Relaxed point defects in Pr2SeS2 (Pnma)

Each is one defect in a periodic cell, named by the atoms that it adds and removes. Nearby atoms may have rearranged, and its site needn't be the most stable one. Unless it was free, the lattice is the bulk crystal's, which may come from another functional.

One S vacancy (Pr32S31Se16, charge +2), loosely relaxed in r2SCAN:
79
Lattice="7.7161 -8.2122 0 7.7161 8.2122 0 0 0 16.0373" pbc="T T T"
Pr 5.758 -5.141 0.699
Pr 5.75 -1.022 0.702
Pr 13.475 -1.021 0.698
Pr 5.75 3.071 0.703
S 8.676 -5.132 1.094
S 8.661 -1.009 1.103
S 8.66 3.059 1.104
S 8.675 7.181 1.095
Se 3.914 -3.086 1.759
Se 11.63 -3.075 1.758
Se 3.889 1.024 1.766
Se 11.616 1.023 1.76
Pr 8.809 -3.065 3.279
Pr 1.097 1.024 3.279
Pr 8.813 1.023 3.292
Pr 8.81 5.112 3.279
S 6.581 -5.126 3.508
S 6.555 -1.013 3.515
S 14.297 -1.035 3.508
S 6.555 3.065 3.515
S 10.424 -5.11 4.516
S 2.708 -1.054 4.514
S 10.455 -1.029 4.523
S 10.454 3.077 4.525
Pr 4.938 -3.079 4.698
Pr 4.922 1.027 4.746
Pr 12.671 1.028 4.691
Pr 4.938 5.132 4.696
Se 7.834 1.025 6.241
Se 7.839 -7.188 6.301
Se 7.753 -2.979 6.251
Se 7.751 5.028 6.25
S 4.878 -5.127 6.918
S 12.596 -1.036 6.917
S 4.716 -0.933 7.054
S 4.713 2.975 7.06
Pr 9.507 -4.997 7.243
Pr 1.791 -1.168 7.241
Pr 9.708 -1.002 7.329
Pr 9.706 3.053 7.33
Pr 6.118 1.022 8.646
Pr 5.801 -3.07 8.724
Pr 13.565 1.026 8.71
Pr 5.8 5.118 8.723
S 2.906 -3.089 9.137
S 10.621 -3.073 9.136
S 10.649 1.025 9.129
Se 7.779 -5.175 9.747
Se 7.776 7.224 9.745
Se 7.725 -1.081 9.798
Se 7.724 3.127 9.799
S 4.749 1.025 11.177
Pr 10.502 -0.996 11.339
Pr 10.502 3.045 11.339
Pr 10.448 -4.992 11.446
Pr 2.733 -1.173 11.444
S 5.02 -3.117 11.514
S 12.748 1.026 11.51
S 5.02 5.166 11.513
S 1.162 1.023 12.499
S 8.819 1.024 12.52
S 8.828 -3.014 12.575
S 8.828 5.062 12.577
Pr 6.584 -1.022 12.715
Pr 6.583 3.073 12.717
Pr 6.629 -5.146 12.765
Pr 14.345 -1.015 12.764
Se 3.794 -1.042 14.263
Se 11.523 -1.019 14.279
Se 3.793 3.091 14.265
Se 11.522 3.07 14.28
S 6.763 -7.187 14.921
S 6.735 -3.071 14.933
S 6.697 1.024 14.882
S 6.735 5.119 14.934
Pr 1.943 1.024 15.338
Pr 9.649 1.025 15.319
Pr 9.654 -3.061 15.364
Pr 9.655 5.113 15.365

One Se vacancy (Pr32S32Se15, charge +2), loosely relaxed in r2SCAN:
79
Lattice="7.7161 -8.2122 0 7.7161 8.2122 0 0 0 16.0373" pbc="T T T"
Pr 5.755 -5.142 0.707
Pr 5.766 -1.02 0.69
Pr 13.472 -1.016 0.707
Pr 5.767 3.073 0.691
S 8.682 -5.113 1.065
S 8.668 -1.035 1.112
S 8.669 3.09 1.114
S 8.682 7.17 1.066
Se 3.901 1.026 1.741
Se 11.583 1.026 1.745
Se 3.924 -3.074 1.789
Se 11.639 -3.083 1.788
Pr 1.129 1.027 3.087
Pr 8.823 -3.098 3.302
Pr 8.755 1.025 3.286
Pr 8.822 5.151 3.304
S 6.56 -1.049 3.504
S 6.562 3.102 3.504
S 6.617 -5.23 3.569
S 14.331 -0.93 3.569
S 10.403 -1.041 4.527
S 10.403 3.095 4.529
S 10.349 -5.239 4.583
S 2.631 -0.914 4.586
Pr 12.516 1.026 4.623
Pr 4.97 -3.103 4.703
Pr 4.925 1.026 4.71
Pr 4.968 5.151 4.703
Se 7.804 -3.125 6.268
Se 7.772 1.027 6.255
Se 7.807 5.174 6.268
S 4.87 -1.075 6.9
S 12.628 -0.917 6.889
S 12.63 2.965 6.889
S 4.869 3.123 6.9
Pr 9.629 -0.998 7.319
Pr 9.63 3.049 7.32
Pr 9.751 -5.018 7.413
Pr 2.036 -1.145 7.414
Pr 5.86 -3.113 8.707
Pr 5.837 1.025 8.7
Pr 5.86 5.161 8.705
Pr 13.375 1.025 8.851
S 2.936 -3.118 9.108
S 10.652 -3.046 9.108
S 2.897 1.025 9.053
S 10.543 1.025 9.173
Se 7.69 -5.21 9.701
Se 7.691 7.259 9.701
Se 7.664 -1.041 9.769
Se 7.664 3.091 9.77
Pr 10.494 -5.136 11.347
Pr 2.78 -1.027 11.346
Pr 10.463 -1.025 11.361
Pr 10.462 3.075 11.361
S 5.008 -3.101 11.5
S 4.984 1.028 11.483
S 5.009 5.153 11.499
S 12.686 1.026 11.578
S 8.845 -3.095 12.524
S 1.135 1.024 12.512
S 8.845 5.147 12.524
S 8.836 1.024 12.55
Pr 6.607 -1.029 12.734
Pr 6.608 3.085 12.734
Pr 6.625 -5.124 12.754
Pr 14.339 -1.035 12.755
Se 3.804 -1.045 14.267
Se 11.521 -1.019 14.297
Se 3.804 3.1 14.267
Se 11.52 3.073 14.296
S 6.755 -7.185 14.937
S 6.738 -3.083 14.935
S 6.734 1.027 14.927
S 6.739 5.137 14.936
Pr 9.658 -3.063 15.327
Pr 1.967 1.027 15.283
Pr 9.639 1.027 15.349
Pr 9.659 5.117 15.328

One Pr vacancy (Pr31S32Se16, charge -3), relaxed in r2SCAN:
79
Lattice="7.7161 -8.2122 0 7.7161 8.2122 0 0 0 16.0373" pbc="T T T"
Pr 5.808 -5.115 0.736
Pr 5.769 -1.017 0.711
Pr 13.524 -1.042 0.736
Pr 5.77 3.074 0.71
S 8.666 -5.012 1.023
S 8.663 7.068 1.024
S 8.687 -1.007 1.095
S 8.689 3.063 1.094
Se 3.906 -3.069 1.698
Se 11.623 -3.088 1.695
Se 3.968 1.028 1.717
Se 11.664 1.029 1.74
Pr 8.805 -3.191 3.297
Pr 8.816 1.027 3.329
Pr 8.806 5.247 3.298
S 6.515 -5.007 3.497
S 14.23 -1.148 3.497
S 6.567 -0.993 3.51
S 6.567 3.05 3.509
S 10.431 -1.022 4.507
S 10.429 3.08 4.506
S 10.465 -5.036 4.555
S 2.749 -1.119 4.555
Pr 4.816 1.03 4.648
Pr 12.828 1.029 4.636
Pr 4.915 -3.045 4.713
Pr 4.915 5.102 4.712
Se 7.765 -3.064 6.301
Se 7.777 1.029 6.278
Se 7.764 5.122 6.301
Se 7.746 -7.185 6.36
S 4.825 -5.122 6.918
S 12.543 -1.034 6.919
S 4.835 -0.994 6.952
S 4.833 3.049 6.952
Pr 9.615 -5.144 7.285
Pr 1.9 -1.012 7.285
Pr 9.642 -1.019 7.29
Pr 9.642 3.076 7.291
Pr 5.803 -3.073 8.702
Pr 5.8 1.028 8.711
Pr 13.552 1.031 8.695
Pr 5.804 5.126 8.703
S 2.89 -3.074 9.12
S 10.606 -3.08 9.119
S 2.884 1.028 9.148
S 10.619 1.029 9.119
Se 7.658 -5.115 9.812
Se 7.669 -1.025 9.781
Se 7.672 3.079 9.783
Se 7.656 7.176 9.808
Pr 10.47 -5.141 11.334
Pr 2.752 -1.017 11.334
Pr 10.487 -1.024 11.312
Pr 10.492 3.079 11.312
S 4.995 -3.07 11.508
S 4.997 1.027 11.514
S 12.725 1.027 11.513
S 4.993 5.131 11.508
S 8.857 -3.069 12.521
S 8.87 1.031 12.536
S 8.858 5.12 12.522
S 1.14 1.029 12.592
Pr 6.615 -1.021 12.737
Pr 6.611 3.08 12.736
Pr 6.622 -5.132 12.753
Pr 14.342 -1.023 12.752
Se 3.786 -0.999 14.273
Se 11.537 -1.012 14.259
Se 3.782 3.055 14.276
Se 11.533 3.069 14.261
S 6.729 -3.047 14.885
S 6.765 1.028 14.905
S 6.729 5.103 14.885
S 14.457 1.028 14.95
Pr 9.649 -3.066 15.324
Pr 9.676 1.026 15.348
Pr 9.649 5.128 15.325
Pr 1.906 1.026 15.511

One interstitial S atom (Pr32S33Se16, charge -2), relaxed in r2SCAN:
81
Lattice="7.7161 -8.2122 0 7.7161 8.2122 0 0 0 16.0373" pbc="T T T"
Pr 5.744 -5.155 0.701
Pr 5.743 -1.003 0.7
Pr 13.455 -1.021 0.716
Pr 5.742 3.076 0.715
S 1.027 -0.943 1.046
S 8.744 2.999 1.045
S 8.622 -5.149 1.077
S 8.621 -1.008 1.077
Se 3.938 -3.079 1.744
Se 11.356 -3.081 1.697
Se 3.882 1.013 1.735
Se 11.596 1.043 1.735
S 6.625 5.135 2.178
Pr 8.773 -3.08 3.295
Pr 8.804 0.972 3.282
Pr 1.087 1.08 3.283
Pr 9.006 5.132 3.308
S 6.567 -5.063 3.52
S 6.566 -1.093 3.519
S 14.299 -0.563 3.547
S 6.585 2.619 3.547
Pr 5.064 5.135 4.436
S 10.452 -5.1 4.525
S 10.452 -1.059 4.527
S 2.729 -0.989 4.552
S 10.446 3.041 4.554
Pr 4.968 -3.078 4.755
Pr 4.905 0.961 4.78
Pr 12.622 1.095 4.782
Se 7.783 5.133 6.196
Se 7.809 -7.135 6.346
Se 7.773 -3.08 6.306
Se 7.809 0.979 6.345
S 12.57 -1.008 6.91
S 4.855 3.063 6.909
S 4.824 -5.103 6.972
S 4.824 -1.054 6.971
Pr 9.67 -5.111 7.311
Pr 1.898 -1.023 7.333
Pr 9.669 -1.048 7.312
Pr 9.614 3.078 7.334
Pr 5.794 5.133 8.647
Pr 5.828 1.032 8.721
Pr 13.544 1.023 8.722
Pr 5.828 -3.079 8.75
S 2.896 -3.077 9.136
S 10.618 -3.079 9.127
S 2.908 1.03 9.127
S 10.624 1.025 9.127
Se 7.68 -5.134 9.797
Se 7.679 -1.024 9.797
Se 7.666 3.103 9.768
Se 7.666 7.165 9.767
Pr 10.487 -5.133 11.325
Pr 2.774 -1.029 11.323
Pr 10.486 -1.027 11.325
Pr 10.49 3.082 11.323
S 5.004 -3.078 11.523
S 5.005 1.032 11.515
S 12.72 1.025 11.516
S 5.01 5.133 11.47
S 8.838 -3.079 12.519
S 1.146 1.016 12.517
S 8.862 1.038 12.516
S 8.876 5.133 12.526
Pr 6.622 -5.139 12.741
Pr 6.622 -1.017 12.741
Pr 14.342 -1.038 12.733
Pr 6.626 3.094 12.734
Se 11.511 -1.048 14.25
Se 3.798 -1.041 14.264
Se 3.792 3.104 14.251
Se 11.512 3.098 14.265
S 6.725 5.135 14.835
S 6.743 -7.173 14.9
S 6.718 -3.079 14.924
S 6.744 1.015 14.898
Pr 9.615 -3.077 15.332
Pr 1.949 1.033 15.326
Pr 9.665 1.021 15.326
Pr 9.608 5.136 15.366

One interstitial S atom (Pr32S33Se16, charge -1, atomic moments summing to 0.7 μB), relaxed in r2SCAN:
81
Lattice="7.7161 -8.2122 0 7.7161 8.2122 0 0 0 16.0373" pbc="T T T"
Pr 5.754 -5.158 0.688
Pr 13.447 -1.058 0.691
Pr 5.754 -1.005 0.686
Pr 5.729 3.103 0.682
S 8.628 -5.156 1.071
S 1.007 -0.988 1.062
S 8.628 -1.005 1.068
S 8.724 3.034 1.06
Se 3.963 -3.08 1.747
Se 11.373 -3.081 1.694
Se 3.895 1.026 1.729
Se 11.61 1.026 1.728
S 6.606 5.113 2.437
Pr 8.775 -3.08 3.273
Pr 8.828 0.977 3.265
Pr 1.105 1.075 3.27
Pr 9.092 5.135 3.343
S 6.578 -5.089 3.508
S 6.577 -1.062 3.505
S 14.309 -0.655 3.506
S 6.602 2.72 3.511
S 10.442 -5.102 4.525
S 10.442 -1.056 4.526
S 2.763 -0.966 4.553
S 10.479 3.025 4.552
Pr 4.975 5.141 4.616
Pr 5.01 -3.076 4.757
Pr 4.921 0.976 4.754
Pr 12.639 1.086 4.757
Se 7.792 5.136 6.203
Se 7.788 -7.159 6.299
Se 7.772 -3.078 6.287
Se 7.787 1.008 6.296
S 12.557 -1.019 6.905
S 4.844 3.079 6.906
S 4.833 -5.108 6.961
S 4.831 -1.045 6.957
Pr 9.646 -5.122 7.313
Pr 1.903 -1.022 7.334
Pr 9.645 -1.032 7.313
Pr 9.62 3.081 7.334
Pr 5.823 -3.075 8.749
Pr 5.819 1.031 8.717
Pr 13.536 1.021 8.718
Pr 5.803 5.138 8.679
S 2.893 -3.076 9.132
S 10.614 -3.077 9.115
S 2.901 1.033 9.12
S 10.617 1.028 9.119
Se 7.672 -5.138 9.781
Se 7.677 -1.017 9.783
Se 7.664 3.096 9.763
Se 7.67 7.174 9.769
Pr 10.476 -5.131 11.318
Pr 2.771 -1.028 11.325
Pr 10.483 -1.028 11.316
Pr 10.479 3.082 11.324
S 4.999 -3.082 11.521
S 4.997 1.033 11.511
S 12.712 1.03 11.511
S 5.001 5.13 11.482
S 8.833 -3.074 12.509
S 1.138 1.018 12.522
S 8.855 1.029 12.521
S 8.863 5.137 12.532
Pr 6.622 -5.138 12.734
Pr 6.614 -1.019 12.732
Pr 14.331 -1.032 12.728
Pr 6.623 3.088 12.726
Se 3.8 -1.033 14.268
Se 11.503 -1.044 14.253
Se 3.79 3.093 14.251
Se 11.521 3.086 14.264
S 6.721 -3.081 14.918
S 6.736 1.036 14.906
S 14.451 1.01 14.91
S 6.727 5.131 14.868
Pr 9.616 -3.082 15.321
Pr 1.94 1.023 15.326
Pr 9.66 1.03 15.324
Pr 9.632 5.13 15.353

One interstitial Se atom (Pr32S32Se17, charge -2), loosely relaxed in r2SCAN:
81
Lattice="7.7161 -8.2122 0 7.7161 8.2122 0 0 0 16.0373" pbc="T T T"
Pr 5.748 -5.152 0.695
Pr 5.748 -1.005 0.696
Pr 13.424 -0.984 0.679
Pr 5.712 3.042 0.683
S 1.025 -0.928 1.033
S 8.74 2.986 1.034
S 8.623 -5.147 1.07
S 8.622 -1.008 1.07
Se 11.353 -3.08 1.692
Se 3.873 0.997 1.731
Se 11.587 1.061 1.73
Se 3.952 -3.079 1.75
Se 6.656 5.14 2.198
Pr 8.778 -3.079 3.287
Pr 8.797 0.967 3.274
Pr 1.077 1.085 3.272
Pr 9.107 5.132 3.347
S 6.573 -5.053 3.517
S 6.573 -1.102 3.518
S 14.278 -0.509 3.51
S 6.564 2.569 3.512
S 10.449 -5.102 4.531
S 10.451 -1.059 4.534
Pr 5.019 5.132 4.498
S 2.743 -0.969 4.57
S 10.459 3.024 4.57
Pr 5.004 -3.079 4.779
Pr 4.907 0.957 4.795
Pr 12.622 1.095 4.798
Se 7.793 5.133 6.186
Se 7.808 -7.144 6.349
Se 7.778 -3.079 6.312
Se 7.808 0.982 6.347
S 12.573 -1.016 6.916
S 4.853 3.067 6.911
S 4.824 -5.099 6.987
S 4.828 -1.059 6.99
Pr 9.665 -5.115 7.314
Pr 1.899 -1.026 7.344
Pr 9.666 -1.046 7.314
Pr 9.614 3.078 7.344
Pr 5.829 1.038 8.723
Pr 13.545 1.027 8.726
Pr 5.797 5.125 8.655
Pr 5.826 -3.086 8.761
S 2.892 -3.079 9.145
S 10.618 -3.08 9.124
S 2.908 1.029 9.127
S 10.624 1.023 9.126
Se 7.684 -5.136 9.801
Se 7.673 -1.024 9.794
Se 7.674 3.102 9.774
Se 7.662 7.163 9.766
Pr 10.489 -5.133 11.319
Pr 2.77 -1.029 11.328
Pr 10.476 -1.026 11.32
Pr 10.497 3.082 11.328
S 5.004 -3.073 11.526
S 5.004 1.027 11.513
S 12.719 1.02 11.514
S 5.009 5.14 11.464
S 8.834 -3.085 12.515
S 1.144 1.018 12.511
S 8.86 1.044 12.512
S 8.876 5.128 12.525
Pr 6.616 -5.138 12.739
Pr 6.626 -1.016 12.741
Pr 14.348 -1.041 12.727
Pr 6.622 3.097 12.727
Se 11.508 -1.045 14.235
Se 3.787 3.102 14.239
Se 3.796 -1.047 14.259
Se 11.505 3.106 14.263
S 6.714 5.135 14.824
S 6.742 -7.163 14.887
S 6.72 -3.079 14.92
S 6.742 1.01 14.887
Pr 9.616 -3.076 15.331
Pr 1.949 1.029 15.32
Pr 9.665 1.026 15.321
Pr 9.594 5.138 15.372

One interstitial Se atom (Pr32S32Se17, charge -1, atomic moments summing to 0.7 μB), loosely relaxed in r2SCAN:
81
Lattice="7.7161 -8.2122 0 7.7161 8.2122 0 0 0 16.0373" pbc="T T T"
Pr 5.759 -5.164 0.683
Pr 5.758 -0.997 0.682
Pr 13.42 -1.03 0.652
Pr 5.706 3.084 0.653
S 8.723 3.042 1.047
S 8.629 -5.158 1.062
S 1.006 -0.988 1.05
S 8.627 -1 1.064
Se 3.992 -3.081 1.743
Se 11.361 -3.079 1.678
Se 3.88 1.013 1.724
Se 11.593 1.041 1.723
Se 6.621 5.134 2.484
Pr 8.773 -3.08 3.263
Pr 8.818 0.975 3.26
Pr 1.1 1.079 3.261
Pr 9.205 5.133 3.351
S 6.584 -5.084 3.506
S 6.585 -1.071 3.507
S 14.288 -0.591 3.454
S 6.574 2.652 3.455
S 10.435 -5.101 4.535
S 10.435 -1.058 4.536
S 2.777 -0.95 4.565
S 10.493 3.005 4.565
Pr 4.911 5.135 4.691
Pr 5.045 -3.078 4.779
Pr 4.925 0.972 4.768
Pr 12.641 1.086 4.77
Se 7.803 5.135 6.193
Se 7.785 -7.165 6.305
Se 7.779 -3.079 6.298
Se 7.785 1.008 6.304
S 12.556 -1.025 6.917
S 4.839 3.081 6.916
S 4.833 -5.106 6.974
S 4.833 -1.051 6.974
Pr 9.638 -5.133 7.322
Pr 1.903 -1.022 7.34
Pr 9.638 -1.025 7.323
Pr 9.618 3.079 7.34
Pr 5.821 1.031 8.719
Pr 13.537 1.027 8.721
Pr 5.808 5.132 8.691
Pr 5.821 -3.08 8.757
S 2.891 -3.077 9.138
S 10.613 -3.079 9.116
S 2.904 1.029 9.124
S 10.619 1.027 9.123
Se 7.675 -5.14 9.788
Se 7.671 -1.017 9.785
Se 7.668 3.093 9.769
Se 7.664 7.174 9.767
Pr 10.48 -5.133 11.315
Pr 2.768 -1.028 11.328
Pr 10.475 -1.026 11.314
Pr 10.488 3.08 11.326
S 4.998 -3.076 11.523
S 5.001 1.028 11.509
S 12.716 1.024 11.51
S 5 5.136 11.48
S 8.833 -3.081 12.505
S 1.137 1.021 12.518
S 8.853 1.037 12.517
S 8.866 5.131 12.529
Pr 6.617 -5.134 12.734
Pr 6.622 -1.021 12.734
Pr 14.34 -1.035 12.722
Pr 6.62 3.091 12.72
Se 11.499 -1.041 14.237
Se 3.779 3.093 14.241
Se 3.806 -1.038 14.259
Se 11.516 3.093 14.261
S 6.722 -3.08 14.919
S 6.737 1.037 14.897
S 14.453 1.017 14.898
S 6.721 5.133 14.858
Pr 9.613 -3.077 15.317
Pr 1.943 1.012 15.322
Pr 9.66 1.037 15.322
Pr 9.624 5.137 15.35

One interstitial Pr atom (Pr33S32Se16, charge +3), loosely relaxed in r2SCAN:
81
Lattice="7.7161 -8.2122 0 7.7161 8.2122 0 0 0 16.0373" pbc="T T T"
Pr 14.033 -1.026 0.4
Pr 5.838 -5.057 0.599
Pr 5.839 3.003 0.599
Pr 5.719 -1.026 0.681
S 8.655 -5.185 1.092
S 1.209 -1.026 1.105
S 8.65 -1.027 1.104
S 8.656 3.136 1.091
Se 3.939 -3.058 1.734
Se 3.938 1.005 1.734
Se 11.508 -3.677 1.855
Pr 11.228 -1.024 1.91
Se 11.506 1.628 1.857
S 14.022 -1.029 3.279
Pr 1.069 1.032 3.299
Pr 8.788 5.127 3.3
Pr 8.637 -3.236 3.401
Pr 8.637 1.18 3.399
S 6.532 -5.143 3.483
S 6.557 -1.027 3.493
S 6.534 3.094 3.483
S 2.661 -1.025 4.504
S 10.348 -1.026 4.482
S 10.376 -5.197 4.574
S 10.376 3.141 4.574
Pr 4.892 -3.041 4.718
Pr 4.897 0.991 4.717
Pr 12.662 1.13 4.828
Pr 4.942 5.03 4.828
Se 7.713 -7.217 6.223
Se 7.708 5.163 6.219
Se 7.737 -3.086 6.26
Se 7.743 1.034 6.263
S 4.798 -1.026 6.887
S 12.476 -1.028 6.881
S 4.794 3.06 6.93
S 12.51 3.097 6.929
Pr 9.58 -5.154 7.343
Pr 1.888 -1.03 7.308
Pr 9.579 3.109 7.344
Pr 9.569 -1.029 7.361
Pr 5.799 -3.072 8.697
Pr 5.798 1.018 8.697
Pr 13.508 1.022 8.713
Pr 5.792 5.137 8.714
S 2.89 -3.07 9.099
S 10.601 -3.084 9.108
S 2.886 1.017 9.097
S 10.599 1.031 9.105
Se 7.668 7.186 9.725
Se 7.648 -5.141 9.756
Se 7.672 -1.026 9.754
Se 7.649 3.087 9.755
Pr 10.485 -1.026 11.249
Pr 10.509 -5.14 11.282
Pr 2.808 -1.028 11.27
Pr 10.509 3.086 11.28
S 5.018 -3.08 11.482
S 5.017 1.03 11.482
S 12.711 0.971 11.532
S 4.995 5.19 11.533
S 8.892 -3.066 12.498
S 1.201 1.033 12.49
S 8.892 1.014 12.497
S 8.917 5.125 12.491
Pr 6.649 -5.122 12.641
Pr 14.446 -1.025 12.585
Pr 6.649 3.072 12.64
Pr 6.65 -1.025 12.683
Se 3.861 -1.024 14.227
Se 11.57 3.042 14.244
Se 3.855 3.119 14.243
Se 11.534 -1.026 14.678
S 6.858 -7.15 14.839
S 6.857 5.098 14.839
S 6.758 -3.053 14.877
S 6.758 1 14.875
Pr 9.599 -3.182 15.259
Pr 2.069 1.035 15.279
Pr 9.598 1.129 15.26
Pr 9.786 5.128 15.278

S in place of one Pr atom (Pr31S33Se16, charge +1), loosely relaxed in r2SCAN:
80
Lattice="7.7161 -8.2122 0 7.7161 8.2122 0 0 0 16.0373" pbc="T T T"
Pr 5.74 -5.147 0.676
Pr 5.862 -1.064 0.705
Pr 13.456 -1.016 0.677
Pr 5.861 3.111 0.707
S 8.609 -5.079 1.138
S 8.707 -1.038 1.128
S 8.706 3.086 1.127
S 8.611 7.13 1.137
Se 3.731 1.02 1.27
Se 11.632 -3.129 1.738
Se 3.917 -3.036 1.738
Se 11.608 1.024 1.766
Pr 1.008 1.026 3.19
Pr 8.795 -3.125 3.312
Pr 8.81 1.024 3.328
Pr 8.795 5.172 3.314
S 6.529 -5.14 3.507
S 14.247 -1.023 3.507
S 6.517 -0.943 3.497
S 6.52 2.995 3.495
S 10.464 -5.222 4.461
S 10.422 -1.051 4.525
S 2.749 -0.939 4.46
S 10.423 3.096 4.526
Pr 4.941 -3.079 4.702
Pr 12.646 1.026 4.727
Pr 4.943 5.127 4.701
Pr 4.964 1.024 4.898
Se 7.752 -7.187 6.241
Se 7.76 -3.07 6.253
Se 7.767 1.025 6.295
Se 7.763 5.12 6.253
S 4.821 -5.12 6.924
S 12.536 -1.043 6.919
S 4.817 -1.042 6.952
S 4.82 3.091 6.951
Pr 9.598 -5.135 7.279
Pr 1.881 -1.027 7.281
Pr 9.639 -1.03 7.33
Pr 9.639 3.08 7.33
Pr 5.8 -3.085 8.736
Pr 5.833 1.021 8.748
Pr 13.514 1.021 8.701
Pr 5.801 5.141 8.738
S 2.889 -3.074 9.121
S 10.605 -3.088 9.12
S 2.892 1.028 9.075
S 10.611 1.026 9.131
Se 7.651 -5.14 9.776
Se 7.687 -1.043 9.784
Se 7.682 3.09 9.782
Se 7.656 7.19 9.78
Pr 10.435 -5.167 11.236
Pr 2.726 -0.996 11.236
Pr 10.512 -1.054 11.333
Pr 10.508 3.103 11.334
S 5.007 1.028 11.521
S 12.717 1.028 11.518
S 4.984 -3.015 11.578
S 4.982 5.062 11.577
S 8.908 1.024 12.536
S 8.873 -3.13 12.566
S 1.225 1.025 12.592
S 8.872 5.186 12.567
Pr 6.712 -1.012 12.677
Pr 6.714 3.066 12.678
Pr 6.646 -5.182 12.785
Pr 14.355 -0.977 12.784
Se 11.46 -1.135 14.294
Se 3.79 -0.864 14.3
Se 3.79 2.908 14.302
Se 11.462 3.184 14.292
S 6.671 -3.024 14.902
S 6.778 1.024 14.931
S 14.345 1.025 14.916
S 6.669 5.072 14.903
S 2.803 1.022 15.139
Pr 9.712 1.025 15.34
Pr 9.545 -3.137 15.413
Pr 9.543 5.185 15.415

S in place of one Pr atom (Pr31S33Se16, charge -1), loosely relaxed in r2SCAN:
80
Lattice="7.7161 -8.2122 0 7.7161 8.2122 0 0 0 16.0373" pbc="T T T"
Pr 5.788 -5.144 0.68
Pr 13.504 -1.014 0.68
Pr 5.756 -0.978 0.76
Pr 5.762 3.034 0.769
S 8.662 -5.096 1.145
S 8.668 -1.034 1.088
S 8.673 3.086 1.088
S 8.665 7.149 1.14
Se 3.913 -3.064 1.724
Se 11.63 -3.096 1.724
Se 11.614 1.027 1.755
Se 4.033 1.03 2.081
Pr 1.145 1.027 3.189
Pr 8.782 -3.111 3.295
Pr 8.823 1.026 3.295
Pr 8.782 5.165 3.297
S 6.546 -5.143 3.507
S 6.601 -1.051 3.521
S 14.266 -1.015 3.505
S 6.606 3.104 3.526
S 10.424 -1.03 4.514
S 10.423 3.081 4.515
S 10.425 -5.104 4.552
S 2.709 -1.053 4.551
Pr 4.934 -3.082 4.704
Pr 12.668 1.028 4.702
Pr 4.936 5.135 4.704
Pr 4.981 1.028 4.809
Se 7.757 -7.183 6.234
Se 7.742 -3.063 6.273
Se 7.78 1.026 6.271
Se 7.741 5.114 6.277
S 4.808 -1.041 6.944
S 12.525 -1.037 6.917
S 4.81 3.092 6.945
S 12.525 3.087 6.921
Pr 9.585 -5.123 7.29
Pr 1.866 -1.036 7.287
Pr 9.627 -1.027 7.317
Pr 9.626 3.079 7.317
Pr 5.779 -3.07 8.727
Pr 5.811 1.023 8.715
Pr 13.498 1.023 8.698
Pr 5.777 5.124 8.73
S 10.583 -3.077 9.118
S 2.875 1.025 9.054
S 10.593 1.026 9.12
S 10.583 5.128 9.118
Se 7.618 -5.121 9.743
Se 7.617 7.17 9.745
Se 7.668 -1.033 9.774
Se 7.665 3.084 9.772
Pr 10.391 -5.189 11.223
Pr 2.668 -0.98 11.22
Pr 10.483 -1.059 11.336
Pr 10.484 3.106 11.336
S 4.985 1.02 11.474
S 12.684 1.024 11.508
S 4.972 -3.044 11.555
S 4.967 5.088 11.56
S 1.076 1.024 12.42
S 8.844 -3.129 12.55
S 8.877 1.024 12.529
S 8.832 5.169 12.545
Pr 6.666 -1.024 12.705
Pr 6.66 3.069 12.706
Pr 6.631 -5.192 12.781
Pr 14.349 -0.968 12.779
Se 3.831 -0.899 14.116
Se 3.827 2.923 14.137
Se 11.454 -1.134 14.283
Se 11.449 3.182 14.285
S 6.689 -3.039 14.932
S 6.771 1.024 14.927
S 14.347 1.026 14.916
S 6.679 5.086 14.931
S 3.213 1.005 15.134
Pr 9.695 1.022 15.329
Pr 9.552 -3.168 15.391
Pr 9.547 5.219 15.387

S in place of one Pr atom (Pr31S33Se16, charge -3), loosely relaxed in r2SCAN:
80
Lattice="7.7161 -8.2122 0 7.7161 8.2122 0 0 0 16.0373" pbc="T T T"
Pr 5.734 3.066 0.649
Pr 5.807 -5.12 0.709
Pr 5.767 -1.023 0.685
Pr 13.511 -1.023 0.715
S 8.669 -5.005 0.993
S 8.66 3.042 1.027
S 8.665 7.051 1.013
S 8.688 -0.996 1.051
Se 3.927 -3.092 1.654
Se 11.624 -3.074 1.666
Se 3.99 1.023 1.695
Se 11.645 1.037 1.717
Pr 8.658 5.091 3.14
Pr 8.824 -3.156 3.236
Pr 8.837 1.016 3.288
S 6.58 -5.084 3.464
S 14.235 -1.125 3.477
S 6.597 -1.01 3.484
S 6.566 3.109 3.457
S 10.488 -4.897 4.55
S 10.431 -0.996 4.486
S 10.418 3.097 4.464
S 2.731 -1.649 4.63
Pr 5.084 -3.141 4.723
S 2.299 0.365 4.717
Pr 12.805 1.02 4.651
Pr 4.956 1.097 4.662
Pr 4.912 5.163 4.732
Se 7.763 -3.055 6.285
Se 7.802 1.055 6.252
Se 7.683 5.161 6.293
Se 7.544 -7.073 6.507
S 4.832 -0.969 6.923
S 12.491 -1.006 6.933
S 4.831 3.068 6.946
S 12.48 3.126 6.925
Pr 9.611 -5.146 7.253
Pr 9.62 -1.007 7.284
Pr 1.812 -0.925 7.264
Pr 9.606 3.155 7.256
Pr 5.767 -3.043 8.692
Pr 5.777 1.046 8.693
Pr 5.777 5.145 8.696
Pr 13.453 1.064 8.754
S 10.576 -3.081 9.098
S 2.853 -3.014 9.097
S 2.855 1.057 9.136
S 10.549 1.069 9.11
Se 7.621 -5.093 9.818
Se 7.647 -1.002 9.758
Se 7.645 3.101 9.767
Se 7.622 7.208 9.804
Pr 10.439 -5.124 11.312
Pr 2.73 -0.992 11.311
Pr 10.464 -1.007 11.291
Pr 10.457 3.108 11.285
S 4.961 -3.056 11.492
S 4.977 1.044 11.49
S 12.669 1.043 11.549
S 4.963 5.144 11.498
S 8.844 -3.043 12.5
S 8.848 1.044 12.502
S 8.839 5.144 12.498
S 1.122 1.045 12.583
Pr 6.607 -5.115 12.73
Pr 6.592 -1.01 12.709
Pr 14.32 -1.01 12.737
Pr 6.595 3.095 12.709
Se 3.772 -0.986 14.25
Se 11.524 -1.011 14.237
Se 3.77 3.058 14.248
Se 11.527 3.078 14.231
S 6.721 -3.045 14.858
S 6.752 1.023 14.866
S 14.454 1.028 14.936
S 6.722 5.117 14.863
Pr 9.641 -3.066 15.293
Pr 9.669 1.03 15.297
Pr 9.66 5.132 15.282
Pr 1.901 1.03 15.5
